Relaxed surfaces of ThCuTeN (P4/nmm)

Miller indices refer to the conventional cell with roughly a = 4.1 Å, c = 9.4 Å. A slab's termination, or an adsorbate's site, needn't be the most stable one. Unless it was free, the lattice is the bulk crystal's, which may come from another functional.

A (001) slab (8 Cu, 8 N, 8 Te and 8 Th atoms), relaxed in r2SCAN+rVV10:
32
Lattice="5.8303 0 0 0 5.8303 0 0 0 34.4247" pbc="T T F"
Cu 2.915 1.458 8.85
Cu 2.915 4.373 8.85
Te 4.806 0 9.031
Te 1.025 2.915 9.031
Th 1.453 0 11.387
Th 4.377 2.915 11.387
N 0 1.458 12.516
N 2.915 1.458 12.508
N 0 4.373 12.516
N 2.915 4.373 12.508
Th 4.369 0 13.648
Th 1.461 2.915 13.648
Te 1.457 0 15.568
Te 4.373 2.915 15.568
Cu 0 1.458 17.213
Cu 2.915 1.458 17.211
Cu 0 4.373 17.213
Cu 2.915 4.373 17.211
Te 4.372 0 18.856
Te 1.458 2.915 18.856
Th 1.454 0 20.777
Th 4.376 2.915 20.777
N 0 1.458 21.917
N 2.915 1.458 21.909
N 0 4.373 21.917
N 2.915 4.373 21.909
Th 4.368 0 23.037
Th 1.462 2.915 23.037
Te 1.891 0 25.394
Te 3.94 2.915 25.394
Cu 0 1.458 25.574
Cu 0 4.373 25.574

A (102) slab (8 Cu, 8 N, 8 Te and 8 Th atoms), relaxed in r2SCAN+rVV10:
32
Lattice="4.1226 0 0 0 12.5056 0 0 0 26.4687" pbc="T T F"
Te 3.092 0.149 7.858
N 3.092 9.066 7.967
Th 1.031 9.906 8.597
Cu 3.092 2.573 8.657
Te 1.031 4.102 8.78
Th 3.092 6.926 8.766
Cu 1.031 1.16 9.192
N 1.031 7.767 9.459
Cu 3.092 0.331 10.474
N 3.092 6.472 11.018
Te 3.092 10.186 11.303
Th 3.092 4.212 11.709
Th 1.031 7.304 11.788
Te 1.031 1.325 11.871
N 1.031 5.074 12.494
Cu 1.031 11.263 12.595
Cu 3.092 9.944 13.873
N 3.092 3.628 13.975
Te 3.092 7.377 14.598
Th 3.092 1.398 14.68
Th 1.031 4.49 14.76
Te 1.031 11.022 15.166
N 1.031 2.231 15.45
Cu 1.031 8.371 15.995
N 3.092 0.935 17.009
Cu 3.092 7.542 17.277
Th 1.031 1.776 17.703
Te 3.092 4.6 17.689
Cu 1.031 6.129 17.812
Th 3.092 11.301 17.872
N 1.031 12.142 18.502
Te 1.031 8.553 18.611

A (102) slab (12 Cu, 12 N, 12 Te and 12 Th atoms), relaxed in r2SCAN+rVV10 with the first 16 atoms held:
48
Lattice="4.1226 0 0 0 12.5056 0 0 0 32.6679" pbc="T T F"
N 3.092 3.671 14.009
Cu 3.092 9.924 14.009
Te 3.092 7.329 14.475
Th 3.092 1.459 14.81
Th 1.031 4.525 14.758
Te 1.031 11.16 15.093
N 1.031 2.312 15.559
Cu 1.031 8.565 15.559
N 3.092 0.953 17.109
Cu 3.092 7.206 17.109
Te 3.092 4.611 17.575
Th 1.031 1.807 17.858
Th 3.092 11.246 17.91
Te 1.031 8.442 18.193
Cu 1.031 5.847 18.659
N 1.031 12.1 18.659
Te 3.092 0.138 7.948
N 3.092 9.071 7.964
Cu 3.092 2.579 8.649
Th 1.031 9.906 8.608
Th 3.092 6.915 8.72
Te 1.031 4.099 8.763
Cu 1.031 1.18 9.27
N 1.031 7.75 9.424
Cu 3.092 0.275 10.575
N 3.092 6.435 10.967
Te 3.092 10.132 11.355
Th 3.092 4.192 11.707
Th 1.031 7.276 11.732
Te 1.031 1.374 11.924
N 1.031 5.058 12.481
Cu 1.031 11.319 12.498
Cu 3.092 4.453 20.17
N 3.092 10.713 20.187
Te 3.092 1.891 20.744
Th 3.092 8.495 20.936
Th 1.031 11.579 20.961
Te 1.031 5.639 21.312
N 1.031 9.336 21.701
Cu 1.031 2.991 22.093
N 3.092 8.021 23.244
Cu 3.092 2.086 23.398
Th 1.031 8.856 23.948
Te 3.092 11.672 23.905
Cu 1.031 0.686 24.019
Th 3.092 5.865 24.06
Te 1.031 3.128 24.72
N 1.031 6.7 24.704
